Relaxed crystal structures

Pt2SeI2 (I41/amd), relaxed in r2SCAN:
{"group": "I4_1/amd", "origin": 2, "cell": {"a": 7.509, "c": 12.353}, "sites": [["Pt", "8c", 0, 0, 0], ["Se", "4a", 0, 0.75, 0.125], ["I", "8e", 0, 0.25, 0.147]]}

PtI2 (Im-3m), relaxed in r2SCAN:
{"group": "Im-3m", "cell": {"a": 11.093}, "sites": [["Pt", "12d", 0.25, 0, 0.5], ["I", "24h", 0, 0.2632, 0.2632]]}

PtI2 (I4/mmm), relaxed in r2SCAN:
{"group": "I4/mmm", "cell": {"a": 11.392, "c": 11.41}, "sites": [["Pt", "2a", 0, 0, 0], ["Pt", "8i", 0.237, 0, 0], ["Pt", "4e", 0, 0, 0.2358], ["I", "8h", 0.2311, 0.2311, 0], ["I", "16n", 0, 0.2303, 0.235], ["I", "4c", 0, 0.5, 0]]}

PtI2 (Cmce), relaxed in r2SCAN:
{"group": "Cmce", "cell": {"a": 15.785, "b": 14.76, "c": 13.187}, "sites": [["Pt", "4b", 0.5, 0, 0], ["Pt", "16g", 0.3787, 0.0714, 0.8791], ["Pt", "8f", 0, 0.3473, 0.8867], ["I", "16g", 0.1174, 0.0822, 0.2703], ["I", "16g", 0.1179, 0.2791, 0.0041], ["I", "8e", 0.25, 0.3403, 0.25], ["I", "8f", 0, 0.1399, 0.7346], ["I", "8d", 0.2628, 0, 0]]}

PtI2 (Cmce), relaxed in HSEsol:
{"group": "Cmce", "cell": {"a": 15.384, "b": 14.619, "c": 12.991}, "sites": [["Pt", "4b", 0.5, 0, 0], ["Pt", "16g", 0.3765, 0.0719, 0.879], ["Pt", "8f", 0, 0.3474, 0.8838], ["I", "16g", 0.1189, 0.08, 0.2693], ["I", "16g", 0.1194, 0.2809, 0.0019], ["I", "8e", 0.25, 0.3346, 0.25], ["I", "8f", 0, 0.1403, 0.7325], ["I", "8d", 0.2598, 0, 0]]}

NiPt6I14 (Cmce), relaxed in r2SCAN:
{"group": "Cmce", "cell": {"a": 16.066, "b": 14.508, "c": 13.275}, "sites": [["Ni", "4b", 0.5, 0, 0], ["Pt", "16g", 0.3821, 0.0746, 0.8821], ["Pt", "8f", 0, 0.3473, 0.8841], ["I", "16g", 0.1164, 0.0769, 0.2714], ["I", "16g", 0.1163, 0.2773, 0.0013], ["I", "8e", 0.25, 0.3292, 0.25], ["I", "8f", 0, 0.1457, 0.7311], ["I", "8d", 0.2686, 0, 0]]}

PtI2 (Pmna), relaxed in r2SCAN:
{"group": "Pmna", "cell": {"a": 15.79, "b": 14.711, "c": 12.951}, "sites": [["Pt", "2b", 0.5, 0, 0], ["Pt", "8i", 0.3787, 0.0729, 0.8783], ["Pt", "4h", 0, 0.1516, 0.3827], ["I", "8i", 0.117, 0.0799, 0.2646], ["I", "8i", 0.6176, 0.7778, 0.0008], ["I", "4g", 0.25, 0.8372, 0.25], ["I", "4h", 0, 0.1427, 0.7365], ["I", "4e", 0.2631, 0, 0], ["Pt", "8i", 0.1193, 0.5669, 0.8774], ["Pt", "4h", 0, 0.3455, 0.8926], ["I", "8i", 0.6178, 0.5854, 0.2723], ["I", "8i", 0.1187, 0.281, 0.0153], ["I", "4h", 0, 0.3674, 0.2422], ["I", "4f", 0.2373, 0.5, 0]]}

Pt7I2Br12 (Cmce), relaxed in r2SCAN:
{"group": "Cmce", "cell": {"a": 15.357, "b": 14.054, "c": 12.521}, "sites": [["Pt", "4b", 0.5, 0, 0], ["Pt", "16g", 0.3796, 0.0756, 0.8788], ["Pt", "8f", 0, 0.3483, 0.8798], ["Br", "16g", 0.113, 0.0762, 0.27], ["Br", "16g", 0.1131, 0.2821, -0.0035], ["I", "8e", 0.25, 0.3289, 0.25], ["Br", "8f", 0, 0.1443, 0.7286], ["Br", "8d", 0.2717, 0, 0]]}

Pt7I8Br6 (Cmce), relaxed in r2SCAN:
{"group": "Cmce", "cell": {"a": 15.716, "b": 14.702, "c": 12.449}, "sites": [["Pt", "4b", 0.5, 0, 0], ["Pt", "16g", 0.3793, 0.0728, 0.8769], ["Pt", "8f", 0, 0.3502, 0.8799], ["I", "16g", 0.1176, 0.0783, 0.2602], ["Br", "16g", 0.1128, 0.2883, -0.0008], ["I", "8e", 0.25, 0.3334, 0.25], ["I", "8f", 0, 0.1443, 0.7401], ["Br", "8d", 0.2723, 0, 0]]}

Pt7I8Br6 (Cmce), relaxed in r2SCAN:
{"group": "Cmce", "cell": {"a": 15.538, "b": 14.251, "c": 13.057}, "sites": [["Pt", "4b", 0.5, 0, 0], ["Pt", "16g", 0.3799, 0.0738, 0.8794], ["Pt", "8f", 0, 0.3472, 0.8836], ["Br", "16g", 0.1121, 0.0783, 0.2755], ["I", "16g", 0.1174, 0.2748, 0.0004], ["I", "8e", 0.25, 0.3371, 0.25], ["Br", "8f", 0, 0.1395, 0.7261], ["I", "8d", 0.2638, 0, 0]]}

Pt7I8Br6 (Pnnm), relaxed in r2SCAN:
{"group": "Pnnm", "cell": {"a": 6.993, "b": 8.24, "c": 26.225}, "sites": [["Pt", "2a", 0, 0, 0], ["Pt", "4e", 0, 0, 0.1461], ["Pt", "4e", 0, 0, 0.2848], ["Pt", "4e", 0, 0, 0.4305], ["I", "8h", 0.1913, 0.1383, 0.0736], ["Br", "8h", 0.1832, 0.1321, 0.2156], ["I", "8h", 0.1903, 0.1373, 0.3574], ["Br", "4g", 0.1834, 0.1318, 0.5]]}

Pt7I8Br6 (Cmce), relaxed in r2SCAN:
{"group": "Cmce", "cell": {"a": 15.596, "b": 14.445, "c": 12.771}, "sites": [["Pt", "4b", 0.5, 0, 0], ["Pt", "16g", 0.3803, 0.0731, 0.8767], ["Pt", "8f", 0, 0.3458, 0.8868], ["I", "16g", 0.1168, 0.0834, 0.2666], ["Br", "16g", 0.1118, 0.2832, 0.0052], ["I", "8e", 0.25, 0.3341, 0.25], ["Br", "8f", 0, 0.1382, 0.7309], ["I", "8d", 0.2649, 0, 0]]}

Pt7I8Br6 (P1), relaxed in r2SCAN:
{"group": "P1", "cell": {"a": 10.445, "b": 10.505, "c": 12.762, "alpha": 90.27, "beta": 90.22, "gamma": 93.34}, "sites": [["Pt", "1a", 0, 0, 0], ["Pt", "1a", 0.0329, 0.7874, 0.7637], ["Pt", "1a", 0.1401, 0.138, 0.7507], ["Pt", "1a", 0.1936, 0.9429, 0.8745], ["Pt", "1a", 0.2493, 0.7481, 0.0005], ["Pt", "1a", 0.3533, 0.1005, 0.9831], ["Pt", "1a", 0.3893, 0.8902, 0.7501], ["Pt", "1a", 0.4988, 0.4944, 0.2499], ["Pt", "1a", 0.5393, 0.2943, 0.4867], ["Pt", "1a", 0.6415, 0.6397, 0.499], ["Pt", "1a", 0.6953, 0.4467, 0.3732], ["Pt", "1a", 0.743, 0.2487, 0.2515], ["Pt", "1a", 0.8538, 0.5984, 0.2587], ["Pt", "1a", 0.8876, 0.388, 0.4972], ["I", "1a", 0.0432, 0.5391, 0.382], ["I", "1a", 0.0565, 0.8078, 0.1196], ["I", "1a", 0.0861, 0.5961, 0.885], ["I", "1a", 0.1658, 0.1544, 0.1048], ["I", "1a", 0.2246, 0.7371, 0.6437], ["I", "1a", 0.334, 0.0836, 0.631], ["I", "1a", 0.4079, 0.915, 0.1053], ["I", "1a", 0.4402, 0.6989, 0.8741], ["I", "1a", 0.4479, 0.6852, 0.3725], ["I", "1a", 0.5844, 0.0995, 0.3701], ["I", "1a", 0.6579, 0.6451, 0.1383], ["I", "1a", 0.7992, 0.7886, 0.3831], ["I", "1a", 0.836, 0.5801, 0.6173], ["I", "1a", 0.8995, 0.4043, 0.1381], ["I", "1a", 0.9483, 0.1902, 0.8748], ["I", "1a", 0.9818, 0.9804, 0.6427], ["Br", "1a", 0.0973, 0.3439, 0.6229], ["Br", "1a", 0.2886, 0.5342, 0.126], ["Br", "1a", 0.2973, 0.2755, 0.864], ["Br", "1a", 0.3631, 0.3454, 0.3699], ["Br", "1a", 0.4958, 0.4812, 0.5996], ["Br", "1a", 0.5289, 0.0445, 0.8639], ["Br", "1a", 0.5577, 0.3056, 0.1434], ["Br", "1a", 0.5998, 0.8478, 0.6262], ["Br", "1a", 0.7229, 0.2483, 0.5978], ["Br", "1a", 0.7891, 0.0376, 0.127], ["Br", "1a", 0.8599, 0.8462, 0.8848], ["Br", "1a", 0.922, 0.2059, 0.3724]]}
